Relaxed structures from a DFT study of gaseous TiClBr3; name: tribromochlorotitanium

They can include metastable forms and fragments. An ion may have rearranged or come apart. Learned potentials proposed many of the starting structures.

The cation of TiClBr3 (3 Br, 1 Cl and 1 Ti atoms, charge +1, doublet), relaxed in ωB97X-D3(BJ):
5
pbc="F F F"
Ti 0.164 -0.208 0.099
Cl 0.508 -2.11 -0.737
Br -2.092 0.531 0.062
Br 0.158 1.6 -1.44
Br 1.262 0.187 2.016

The anion of TiClBr3 (3 Br, 1 Cl and 1 Ti atoms, charge -1, doublet), relaxed in ωB97X-D3(BJ):
5
pbc="F F F"
Ti 0.002 -0.039 -0.025
Cl 0.507 -2.126 -0.744
Br -2.376 0.246 0.354
Br 0.632 1.665 -1.63
Br 1.235 0.255 2.045
